Relaxed structures: amorphous SiO2/HfO2 with an oxide layer of 50% Li and 50% Mo

Each slab has the added oxide between SiO2 below and HfO2 above. Learned potentials melted, quenched and relaxed it. DFT then relaxed only its middle, for up to 12 steps.

A slab (Hf24Li4Mo4O110Si24), relaxed in r2SCAN:
166
Lattice="10.5 0 0 0 10.5 0 0 0 29" pbc="T T F"
O 3.003 5.303 5.096
O 2.218 7.992 5.13
O 0.328 6.162 5.329
O 0.389 10.054 5.367
Si 1.937 6.441 5.634
O 3.007 0.001 5.659
O 3.948 2.685 5.65
O 8.006 0.011 5.787
Si 4.059 4.326 5.942
O 5.602 4.932 5.876
O 9.13 8.247 5.856
Si 1.809 9.397 5.892
O 8.254 5.712 6.094
Si 9.542 6.713 6.207
Si 9.46 9.825 6.15
Si 3.913 1.186 6.369
O 5.473 0.71 6.525
Si 6.841 5.403 6.874
Si 6.946 0.243 7.031
O 2.064 6.485 7.26
O 3.537 4.511 7.423
O 1.465 8.93 7.455
O 9.767 10.467 7.64
O 6.519 6.773 7.697
O 10.076 6.903 7.734
O 3.166 1.264 7.814
O 7.048 4.171 7.929
O 6.835 9.361 7.901
O 7.665 1.368 7.982
Si 1.074 7.456 8.095
Si 9.141 1.09 8.657
Si 6.793 7.977 8.756
O 10.055 2.446 8.892
Si 3.438 4.263 8.98
O 2.08 3.421 9.246
Si 3.03 0.566 9.258
O 4.825 3.508 9.296
O 3.559 9.527 9.325
Si 6.393 3.843 9.366
O 1.161 7.307 9.691
O 8.079 7.763 9.731
Si 0.565 3.334 9.843
O 3.452 5.635 9.823
O 5.599 8.082 9.853
O 1.575 0.567 9.996
O 8.948 0.373 10.081
O 0.05 4.857 10.065
O 4.034 1.369 10.238
O 6.604 5.226 10.179
O 7.013 2.635 10.27
Si 4.372 8.832 10.542
Si 0.582 6.223 10.791
O 0.722 2.627 11.3
Si 8.382 7.647 11.34
Si 3.41 6.136 11.377
O 3.551 7.757 11.423
Si 1.249 1.112 11.523
O 9.832 6.932 11.531
Si 8.943 0.173 11.678
O 4.723 9.909 11.742
Si 4.204 0.967 11.786
Si 6.378 5.396 11.769
O 1.844 5.862 11.784
Si 6.856 2.46 11.889
O 8.414 9.158 11.971
O 4.768 5.513 12.05
O 7.25 6.733 12.129
O 0.005 0.301 12.185
O 7.96 1.334 12.315
O 2.662 1.025 12.381
O 5.37 1.913 12.391
O 6.91 4.001 12.448
Li 3.78 8.504 13.532
O 9.261 3.841 13.995
O 3.499 6.807 14.07
Li 4.982 2.977 14.775
O 3.556 4.189 14.895
O 4.128 1.363 15.13
O 6.735 3.491 15.199
O 6.689 8.515 15.232
O 3.387 9.28 15.22
Mo 8.428 3.821 15.488
Mo 3.525 5.81 15.474
Li 6.947 6.577 15.888
Mo 3.613 0.136 16.218
O 8.586 5.472 16.286
Li 0.667 2.345 16.43
O 2.038 6.099 16.401
O 5.099 6.123 16.358
O 8.28 0.08 16.521
O 9.192 2.519 16.491
O 1.921 0.803 16.625
Mo 7.147 9.206 16.744
O 5.551 0.023 16.882
O 8.327 7.937 17.279
O 6.043 8.165 18.108
Hf 8.843 1.276 18.233
O 0.133 4.892 18.16
O 3.558 4.86 18.237
O 3.496 10.137 18.221
O 0.282 2.254 18.317
O 6.979 2.393 18.343
Hf 9.027 6.139 18.27
O 0.216 7.419 18.338
O 3.442 7.409 18.395
O 3.655 2.07 18.471
O 7.056 5.463 18.459
Hf 1.837 6.087 18.547
Hf 5.14 6.177 18.527
Hf 1.783 0.878 18.77
Hf 5.419 0.966 18.804
O 10.264 10.34 18.773
O 7.416 10.369 18.921
Hf 0.089 3.611 19.845
Hf 3.548 8.775 19.839
Hf 3.585 3.557 19.851
Hf 7.087 3.77 19.86
Hf 0.15 8.69 19.851
Hf 6.863 8.713 19.897
O 8.899 4.821 19.97
O 1.828 4.701 20.081
O 5.276 4.732 20.055
O 8.734 7.733 20.142
O 1.853 9.898 20.13
O 8.852 2.231 20.194
O 5.22 9.989 20.172
O 1.803 7.398 20.329
O 5.272 7.39 20.337
O 1.825 2.181 20.356
O 5.372 2.254 20.393
O 0.051 3.366 21.995
O 3.553 3.364 21.998
O 7.05 3.365 21.995
O 0.06 8.612 21.979
O 3.553 8.612 21.982
O 7.057 8.615 21.981
O 0.056 0.839 22.183
O 3.555 0.837 22.186
O 7.053 0.839 22.189
O 0.055 6.085 22.179
O 3.556 6.082 22.181
O 7.055 6.086 22.174
Hf 1.805 1.953 22.477
Hf 5.304 1.954 22.482
Hf 8.805 1.954 22.479
Hf 1.806 7.2 22.462
Hf 5.305 7.201 22.46
Hf 8.805 7.203 22.46
Hf 0.053 4.619 23.577
Hf 3.555 4.617 23.58
Hf 7.054 4.621 23.575
Hf 0.057 9.861 23.567
Hf 3.554 9.861 23.57
Hf 7.055 9.863 23.571
O 1.805 8.564 23.938
O 5.308 8.569 23.933
O 8.807 8.57 23.933
O 1.805 0.506 23.999
O 5.301 0.51 24.004
O 8.808 0.51 24
O 1.8 3.319 23.952
O 5.306 3.322 23.955
O 8.802 3.324 23.951
O 1.805 5.762 23.995
O 5.306 5.767 23.996
O 8.802 5.768 23.994

A slab (Hf24Li4Mo4O110Si24), relaxed in r2SCAN:
166
Lattice="10.5 0 0 0 10.5 0 0 0 29" pbc="T T F"
O 0.218 3.483 5.249
O 7.656 1.917 5.323
O 2.867 2.865 5.288
O 5.545 3.432 5.254
O 0.972 0.906 5.386
O 0.403 8.743 5.443
O 8.999 10.304 5.443
O 10.279 6.094 5.56
O 8.203 4.44 5.659
Si 1.363 2.436 5.776
Si 7.058 3.302 5.871
Si 9.795 4.607 6.01
O 2.228 7.192 5.972
Si 0.024 10.211 5.964
Si 4.264 2.882 6.134
Si 7.805 0.562 6.188
Si 0.621 7.326 6.183
O 6.435 10.212 6.184
O 4.045 9.175 6.433
O 4.459 1.349 6.662
Si 3.308 7.849 6.981
Si 5.028 10.358 6.966
O 4.31 6.599 7.271
O 1.403 2.57 7.398
O 6.815 3.069 7.442
O 4.238 3.925 7.391
O 10.083 4.404 7.621
O 0.079 10.281 7.602
O 8.265 0.832 7.733
O 2.075 5.135 7.803
O 0.199 7.421 7.768
Si 3.682 5.298 8.025
Si 1.043 3.939 8.198
O 2.537 8.238 8.37
O 5.268 10.115 8.545
Si 9.358 0.05 8.654
O 8.625 9.144 8.95
Si 6.779 3.108 9.127
Si 1.143 7.727 9.053
O 5.338 2.444 9.616
O 6.781 4.654 9.628
O 4.005 5.549 9.596
O 0.855 3.618 9.71
O 1.309 6.364 9.943
O 7.589 7.031 9.897
O 9.819 0.789 9.972
O 8.023 2.534 10.044
Si 5.143 9.64 10.072
O 4.467 8.187 10.219
O 0.618 8.783 10.158
Si 7.956 8.541 10.256
Si 7.048 5.769 10.741
Si 4.296 6.668 10.75
O 6.66 9.455 10.693
O 4.337 0.32 10.827
Si 4.349 1.946 10.826
O 2.795 2.48 10.967
Si 9.105 1.773 11.067
Si 1.339 3.224 11.169
Si 1.562 6.19 11.543
O 5.671 6.222 11.478
O 8.906 8.63 11.564
O 0.015 2.458 11.745
Si 0.088 8.701 11.737
O 3.097 6.658 11.828
O 1.485 4.625 11.99
O 8.091 5.45 11.97
O 5.071 2.449 12.173
O 8.448 1.108 12.334
O 0.497 7.165 12.268
Li 7.613 10.001 12.416
O 0.504 9.842 12.684
Li 10.282 0.845 13.3
O 5.79 10.185 13.444
O 4.755 4.584 13.6
Si 4.834 2.965 13.66
Mo 8.308 5.939 13.8
O 7.891 7.631 14.244
O 3.473 2.333 14.322
O 9.828 5.486 14.436
O 6.087 2.358 14.552
O 7.113 5.058 14.642
Mo 6.188 0.515 14.874
O 1.059 1.125 15.139
O 3.057 6.186 15.074
Mo 4.644 5.608 15.163
O 7.645 10.16 15.444
Mo 2.229 2.214 15.736
O 5.567 7.038 15.844
O 1.514 3.753 15.881
Li 0.81 5.502 15.881
O 4.949 0.118 16.045
O 4.607 4.198 16.215
Hf 7.379 8.184 16.27
O 8.616 6.827 16.785
O 3.156 1.763 17.26
O 8.362 1.694 17.8
O 6.071 8.781 17.828
O 8.571 9.186 17.802
O 0.585 5.844 17.854
O 0.55 1.928 17.955
O 3.4 5.688 18.006
O 3.491 9.035 18.019
O 0.614 9.131 18.018
O 5.612 2.14 18.11
O 5.944 5.639 18.144
Hf 4.541 0.304 18.18
Hf 9.934 7.462 18.229
Hf 9.752 0.374 18.345
Hf 4.683 3.983 18.314
Li 9.927 3.577 18.371
Hf 4.544 7.315 18.446
O 8.302 3.892 19.327
Hf 7.254 2.083 19.379
O 3.079 3.682 19.437
Hf 1.85 5.574 19.431
Hf 1.768 2.123 19.509
Hf 2 9.118 19.513
Hf 7.256 9.079 19.538
O 3.081 0.483 19.564
Hf 7.269 5.514 19.621
O 8.38 7.241 19.555
O 5.816 0.165 19.802
O 3.062 7.344 19.829
O 8.386 0.288 19.875
O 0.561 0.329 20.004
O 0.627 3.869 19.976
O 5.83 3.883 20.015
O 0.571 7.352 19.981
O 5.821 7.429 20.031
O 1.723 2.089 21.637
O 6.972 2.088 21.635
O 1.725 5.59 21.638
O 6.975 5.59 21.637
O 1.724 9.088 21.636
O 6.975 9.088 21.637
O 4.446 2.087 21.831
O 9.696 2.086 21.83
O 4.445 5.585 21.832
O 9.697 5.585 21.832
O 4.447 9.084 21.832
O 9.696 9.086 21.832
Hf 0.31 0.336 22.119
Hf 5.559 0.336 22.119
Hf 0.311 3.835 22.12
Hf 5.56 3.835 22.12
Hf 0.31 7.337 22.12
Hf 5.561 7.335 22.121
Hf 2.974 2.084 23.22
Hf 8.223 2.084 23.22
Hf 2.974 5.584 23.223
Hf 8.225 5.584 23.222
Hf 2.974 9.083 23.222
Hf 8.224 9.084 23.22
O 1.678 0.338 23.593
O 4.12 0.334 23.642
O 6.928 0.339 23.593
O 9.37 0.334 23.643
O 1.678 3.838 23.594
O 4.12 3.834 23.646
O 6.928 3.838 23.592
O 9.37 3.834 23.645
O 1.677 7.34 23.596
O 4.119 7.332 23.645
O 6.927 7.338 23.596
O 9.369 7.334 23.644

A slab (Hf24Li4Mo4O110Si24), relaxed in r2SCAN:
166
Lattice="10.5 0 0 0 10.5 0 0 0 29" pbc="T T F"
O 1.528 5.65 5.2
O 10.086 7.745 5.299
O 4.692 8.739 5.341
O 2.846 0.21 5.449
O 2.357 2.89 5.401
O 7.409 8.107 5.388
O 0.362 1.265 5.475
O 3.949 4.829 5.825
O 2.122 8.178 5.819
Si 0.961 7.053 5.881
O 8.904 10.155 5.869
Si 1.901 1.433 5.963
Si 2.369 4.428 5.955
Si 8.849 8.543 6.02
Si 3.306 9.261 6.047
O 8.444 2.309 6.101
O 6.804 4.389 6.113
Si 5.981 8.136 6.151
Si 9.491 1.085 6.321
Si 5.364 5.053 6.594
O 5.612 6.641 6.634
Si 8.04 3.655 6.924
O 9.398 4.539 7.176
O 1.598 4.3 7.41
O 0.579 6.617 7.398
O 6.166 9.104 7.459
O 1.927 1.31 7.596
O 8.875 8.168 7.594
O 3.611 9.394 7.647
O 9.86 1.13 7.908
Si 0.256 5.11 7.914
O 5.057 4.369 8.025
O 7.438 3.297 8.401
Si 4.966 9.235 8.538
Si 0.757 1.27 8.712
Si 6.067 3.777 9.103
Si 8.731 8.248 9.222
O 5.133 0.022 9.533
O 0.221 5.03 9.513
O 4.704 8.003 9.56
O 1.158 10.454 9.615
O 0.688 2.462 9.746
O 5.378 2.525 9.759
O 10.128 7.676 9.755
O 7.577 7.288 9.87
O 8.521 9.733 9.86
O 6.301 4.987 10.1
O 2.205 7.369 10.205
Si 5.471 1.186 10.623
Si 7.301 5.988 10.826
Si 3.603 7.987 10.756
Si 0.753 7.593 10.872
O 8.685 5.202 11.022
Si 10.267 4.985 11.071
Si 1.697 10.183 11.137
Si 8.346 0.104 11.229
O 6.933 0.847 11.192
O 3.197 9.535 11.197
Si 0.338 2.122 11.3
O 9.452 1.284 11.375
O 0.734 8.987 11.713
O 0.29 3.643 11.836
O 0.444 6.291 11.825
O 1.482 1.112 11.907
O 4.154 7.071 11.941
O 4.617 1.658 11.952
O 6.553 6.239 12.243
O 4.399 4.439 12.312
O 8.367 9.631 12.543
Si 5.006 5.935 12.733
Si 4.811 2.961 12.948
O 6.415 3.168 13.226
O 8.949 4.344 13.332
Li 0.832 6.773 13.803
O 2.399 8.009 13.789
Mo 8.38 8.789 14.23
O 3.97 2.783 14.318
O 4.766 5.989 14.325
O 9.719 7.718 14.331
Mo 7.811 3.692 14.368
Li 3.265 4.678 14.474
O 6.942 7.877 14.478
O 8.226 1.955 14.822
O 3.2 0.121 14.923
O 1.41 5.261 14.868
O 7.11 5.103 15.182
Mo 2.959 8.868 15.175
O 8.493 9.944 15.579
O 9.491 3.923 15.816
O 4.417 8.168 15.976
Hf 4.109 1.694 16.129
Mo 0.667 4.284 16.142
Hf 5.84 6.425 16.146
O 5.949 2.722 16.207
O 1.693 2.876 16.272
O 5.582 0.225 16.367
Hf 7.339 1.152 16.435
O 1.684 8.669 16.372
O 6.641 7.901 17.129
O 4.527 5.613 17.539
O 0.707 5.176 17.731
O 7.053 5.293 17.726
O 0.279 0.032 17.849
O 3.513 0.349 17.759
O 3.958 2.901 17.78
Hf 5.396 9.161 18.014
O 7.513 10.236 18.017
O 7.602 2.341 18.092
Hf 5.827 3.704 18.138
Hf 1.976 9.54 18.319
O 3.594 8.219 18.545
Hf 9.356 9.365 18.458
Li 2.321 4.007 18.56
O 8.935 7.415 18.776
O 0.692 8.201 19.1
Hf 7.388 6.323 19.399
Hf 4.1 6.463 19.427
Hf 3.64 1.562 19.549
Hf 0.262 6.28 19.474
O 5.829 7.649 19.527
Hf 7.181 1.065 19.611
O 5.614 2.416 19.707
O 2.133 2.659 19.727
O 2.218 5.613 19.834
O 5.582 10.346 19.796
Li 0.741 1.444 19.852
O 5.617 5.065 19.925
O 9.117 5.203 20.014
O 2.26 10.484 20.032
O 8.999 10.451 20.034
O 0.383 1.129 21.637
O 3.884 1.127 21.64
O 7.386 1.13 21.639
O 0.386 6.377 21.637
O 3.885 6.377 21.634
O 7.384 6.379 21.637
O 0.388 3.851 21.833
O 3.887 3.851 21.834
O 7.386 3.852 21.832
O 0.391 9.102 21.835
O 3.887 9.101 21.835
O 7.386 9.103 21.834
Hf 2.137 4.965 22.121
Hf 5.637 4.966 22.12
Hf 9.137 4.966 22.119
Hf 2.139 10.216 22.125
Hf 5.637 10.216 22.124
Hf 9.138 10.216 22.122
Hf 0.387 2.379 23.222
Hf 3.887 2.381 23.224
Hf 7.387 2.381 23.222
Hf 0.388 7.629 23.221
Hf 3.886 7.628 23.221
Hf 7.386 7.63 23.221
O 2.135 1.088 23.594
O 5.637 1.087 23.594
O 9.137 1.084 23.594
O 5.638 3.528 23.648
O 9.137 3.525 23.645
O 2.139 6.337 23.591
O 5.635 6.336 23.591
O 9.136 6.334 23.591
O 5.637 8.777 23.649
O 9.137 8.774 23.645
O 2.137 3.529 23.651
O 2.138 8.778 23.653

A slab (Hf24Li4Mo4O110Si24), relaxed in r2SCAN:
166
Lattice="10.5 0 0 0 10.5 0 0 0 29" pbc="T T F"
O 2.196 9.582 5.115
O 3.457 1.497 5.254
O 4.907 9.695 5.273
O 2.229 6.995 5.4
O 3.56 4.339 5.497
O 10.252 8.343 5.63
Si 3.481 10.419 5.685
Si 1.383 8.343 5.834
O 7.583 8.795 5.885
Si 3.714 2.834 6.184
Si 2.72 5.62 6.164
Si 6.082 9.27 6.35
O 10.402 2.577 6.395
O 9.355 0.16 6.47
O 1.267 4.969 6.484
Si 9.071 9.065 6.541
O 5.261 2.635 6.704
O 6.335 0.138 7.165
Si 0.986 3.529 7.158
O 5.471 8.047 7.214
Si 9.438 1.567 7.251
O 2.467 2.821 7.281
O 3.37 10.364 7.325
O 7.912 2.169 7.404
O 3.667 6.087 7.41
O 1.453 8.596 7.44
Si 6.341 1.71 7.52
O 9.073 8.654 8.13
Si 4.519 7.212 8.222
Si 2.511 9.425 8.343
O 0.241 3.894 8.532
O 10.253 1.353 8.645
O 9.43 6.233 8.87
O 3.45 8.221 8.933
O 6.011 1.812 9.124
O 5.375 6.382 9.273
Si 10.326 5.082 9.541
Si 9.05 7.735 9.476
O 1.764 10.24 9.508
Si 0.753 0.971 9.849
O 7.463 7.805 10.004
O 1.201 5.612 10.252
O 1.637 2.213 10.389
O 8.32 1.605 10.543
Si 6.209 6.964 10.521
Si 6.693 1.666 10.568
O 10.024 8.129 10.624
O 9.427 4.386 10.708
O 10.462 0.405 11.185
O 6.319 0.252 11.322
O 6.734 5.692 11.333
O 5.081 7.756 11.415
Li 0.751 9.072 11.396
O 6.456 3.01 11.455
O 3.955 1.636 11.711
Si 2.574 2.484 11.709
Si 1.773 5.384 11.743
Si 9.23 1.256 11.838
O 2.768 4.102 11.8
Si 6.795 4.379 12.211
O 2.632 6.701 12.176
Si 9.662 4.145 12.284
Si 3.794 7.811 12.404
O 9.877 2.561 12.538
O 3.163 9.284 12.546
O 0.475 5.019 12.717
Si 6.833 10.32 12.81
O 8.313 0.496 12.948
O 8.223 4.441 13.007
O 1.982 1.864 13.093
O 7.125 8.724 13.236
O 5.568 4.505 13.279
Hf 3.642 0.584 13.419
O 5.599 0.101 13.804
O 4.508 7.475 13.89
Mo 6.153 7.862 14.563
O 4.246 2.298 14.715
Li 1.693 2.249 14.895
Mo 4.989 3.886 14.892
O 6.98 6.355 14.878
O 2.422 0.219 15.125
O 3.834 5.036 15.404
O 10.378 9.615 15.492
O 6.409 3.927 15.932
O 9.792 4.413 16.047
O 5.891 8.519 16.103
Mo 1.356 9.806 16.279
O 1.746 3.211 16.508
Hf 8.065 5.347 16.462
O 2.1 8.205 16.512
O 9.083 6.988 16.653
O 9.323 1.753 16.904
Si 0.558 4.188 17
Li 3.099 4.987 17.093
O 1.151 0.416 17.748
O 1.135 5.528 17.764
O 7.981 3.96 18.08
O 7.102 6.267 18.099
O 3.932 6.348 18.212
O 3.861 1.113 18.277
O 3.762 3.716 18.318
Mo 8.754 2.241 18.41
O 0.165 3.356 18.422
O 0.328 8.528 18.389
O 7.295 8.923 18.386
O 7.164 1.429 18.455
Hf 2.334 2.278 18.5
Hf 8.95 7.716 18.475
O 3.894 8.828 18.453
Hf 2.253 7.542 18.563
Hf 5.572 7.633 18.676
Li 5.361 2.226 18.92
O 9.363 0.946 19.644
O 9.267 6.116 19.663
Hf 3.93 4.966 19.841
Hf 0.462 10.085 19.814
Hf 3.87 10.34 19.839
Hf 0.427 4.869 19.88
Hf 7.325 4.933 19.857
Hf 7.241 10.321 19.891
O 2.07 6.139 20.05
O 2.025 0.908 20.073
O 5.635 6.219 20.127
O 5.722 3.701 20.226
O 2.106 8.829 20.248
O 5.57 0.816 20.258
O 2.112 3.576 20.259
O 9.019 3.596 20.331
O 5.676 8.848 20.309
O 9.111 8.967 20.29
O 0.375 10.007 21.945
O 3.872 10.006 21.944
O 7.374 10.006 21.947
O 0.375 4.758 21.963
O 3.875 4.757 21.964
O 7.377 4.759 21.963
O 0.376 7.48 22.146
O 3.877 7.481 22.147
O 7.376 7.48 22.146
O 0.377 2.236 22.154
O 3.88 2.233 22.153
O 7.379 2.235 22.155
Hf 2.128 3.349 22.449
Hf 5.628 3.349 22.45
Hf 9.127 3.351 22.449
Hf 2.126 8.598 22.429
Hf 5.627 8.597 22.429
Hf 9.127 8.596 22.429
Hf 0.377 0.76 23.532
Hf 3.878 0.759 23.532
Hf 7.378 0.76 23.534
Hf 0.376 6.016 23.542
Hf 3.876 6.018 23.543
Hf 7.376 6.017 23.544
O 2.124 4.725 23.918
O 5.626 4.725 23.918
O 9.125 4.725 23.918
O 2.128 9.972 23.898
O 5.625 9.972 23.896
O 9.129 9.97 23.897
O 2.128 1.91 23.969
O 5.63 1.91 23.971
O 9.128 1.909 23.971
O 2.125 7.167 23.962
O 5.626 7.167 23.965
O 9.126 7.166 23.964

A slab (Hf24Li4Mo4O110Si24), relaxed in r2SCAN:
166
Lattice="10.5 0 0 0 10.5 0 0 0 29" pbc="T T F"
O 2.8 1.732 5.049
O 3.78 4.45 5.142
O 2.109 9.531 5.282
O 5.702 6.305 5.397
O 2.849 6.98 5.474
Si 3.501 2.99 5.831
Si 4.111 5.93 5.793
O 8.087 7.658 5.868
Si 2.239 0.499 5.98
Si 1.842 8.138 6.123
O 0.204 7.961 6.18
O 4.866 2.257 6.322
O 8.111 5.045 6.27
Si 7.133 6.383 6.269
O 0.777 1.049 6.407
O 9.102 10.183 6.385
Si 9.228 8.556 6.637
O 8.94 2.442 6.694
Si 9.775 1.052 6.994
O 2.535 3.349 7.096
O 3.264 0.193 7.261
Si 8.142 3.76 7.295
O 4.159 5.885 7.417
O 6.579 3.515 7.573
O 2.259 8.384 7.692
Si 5.511 2.351 7.796
O 6.653 6.576 7.812
O 4.837 8.443 7.826
O 8.918 8.432 8.228
Si 3.508 9.333 8.155
Si 5.133 6.892 8.26
O 6.283 1.079 8.441
O 9.939 0.973 8.614
Si 2.794 3.078 8.665
O 8.663 4.085 8.806
O 4.367 2.756 8.865
O 1.91 1.782 9.045
Li 2.493 6.282 9.545
Si 0.407 1.804 9.659
O 2.592 4.308 9.716
O 3.39 9.776 9.662
O 0.204 3.404 9.8
O 4.778 6.514 9.792
Si 8.73 8.747 9.794
O 7.979 10.16 9.912
Si 6.914 0.864 9.974
O 0.348 6.123 10.243
Si 7.918 3.843 10.251
O 7.681 2.247 10.384
O 6.477 4.564 10.401
O 10.226 8.727 10.441
O 7.887 7.591 10.569
O 2.182 7.828 10.823
Si 0.051 4.624 10.87
Si 5.375 5.565 11.036
O 5.8 0.507 11.073
Si 0.58 7.525 11.117
Si 3.081 9.173 11.133
O 0.413 1.256 11.177
O 8.997 4.457 11.329
Si 2.74 3.967 11.374
O 2.797 2.386 11.682
O 4.093 4.79 11.664
O 4.474 8.839 11.808
O 1.292 4.473 11.94
O 2.308 10.259 12.018
O 6.078 6.497 12.117
Si 7.312 7.549 12.125
Si 1.7 1.241 12.188
Si 5.565 9.965 12.346
O 6.908 9.062 12.477
O 0.367 7.314 12.66
O 8.398 7.096 13.207
O 10.213 9.754 13.508
O 5.112 0.149 13.674
O 1.381 1.558 13.739
Mo 9.755 8.217 14.051
O 7.8 1.124 14.265
O 4.345 5.074 14.399
Li 5.68 1.577 14.682
O 4.279 7.81 14.99
O 3.86 2.132 15.148
O 8.235 8.935 15.127
Li 4.663 9.62 15.219
O 0.275 7.725 15.337
Mo 2.382 1.313 15.351
O 2.753 10.134 15.633
Mo 7.949 0.156 15.657
Mo 4.393 6.192 15.681
Li 2.141 7.946 15.906
O 6.312 0.445 16.383
O 9.456 0.708 16.442
O 5.981 5.951 16.494
O 2.743 6.119 16.508
O 1.778 1.837 16.925
O 4.431 1.921 18.286
O 7.819 1.905 18.337
O 4.402 7.214 18.312
O 7.96 7.19 18.319
O 0.838 7.309 18.289
O 4.362 9.929 18.321
O 7.882 9.893 18.29
O 4.36 4.722 18.377
O 7.971 4.721 18.375
O 0.851 4.774 18.363
O 0.895 10.229 18.404
Hf 9.491 0.644 18.56
Hf 2.767 0.689 18.599
Hf 6.11 0.769 18.633
Hf 6.186 6.011 18.582
Hf 2.635 6.06 18.605
Hf 9.648 6.079 18.744
O 9.873 2.278 19.677
O 2.469 2.261 19.807
Hf 4.393 3.368 19.801
Hf 7.883 3.357 19.8
Hf 4.409 8.572 19.842
Hf 0.893 8.675 19.831
Hf 0.911 3.553 19.923
Hf 7.876 8.571 19.853
O 6.122 2.236 20.096
O 2.614 7.524 20.07
O 6.156 7.462 20.084
O 9.666 7.494 20.182
O 6.16 4.732 20.262
O 2.645 4.785 20.322
O 2.671 10.043 20.302
O 6.146 10.006 20.274
O 9.584 10.021 20.284
O 9.642 4.778 20.354
O 0.891 3.618 21.982
O 4.391 3.617 21.978
O 7.891 3.616 21.98
O 0.89 8.867 21.978
O 4.392 8.865 21.979
O 7.891 8.866 21.98
O 0.891 0.894 22.176
O 4.392 0.893 22.175
O 7.892 0.894 22.177
O 0.893 6.145 22.173
O 4.392 6.144 22.177
O 7.893 6.143 22.176
Hf 2.641 5.031 22.464
Hf 6.141 5.031 22.464
Hf 9.642 5.031 22.464
Hf 2.64 10.281 22.461
Hf 6.142 10.28 22.463
Hf 9.64 10.282 22.463
Hf 0.892 2.367 23.564
Hf 4.392 2.367 23.562
Hf 7.891 2.368 23.564
Hf 0.892 7.616 23.562
Hf 4.392 7.617 23.564
Hf 7.893 7.616 23.563
O 2.644 3.661 23.936
O 6.138 3.661 23.937
O 9.638 3.663 23.938
O 2.64 8.911 23.934
O 6.141 8.911 23.937
O 9.64 8.911 23.936
O 2.641 1.22 23.987
O 6.141 1.221 23.988
O 9.642 1.222 23.989
O 2.64 6.471 23.988
O 6.142 6.471 23.988
O 9.644 6.47 23.989
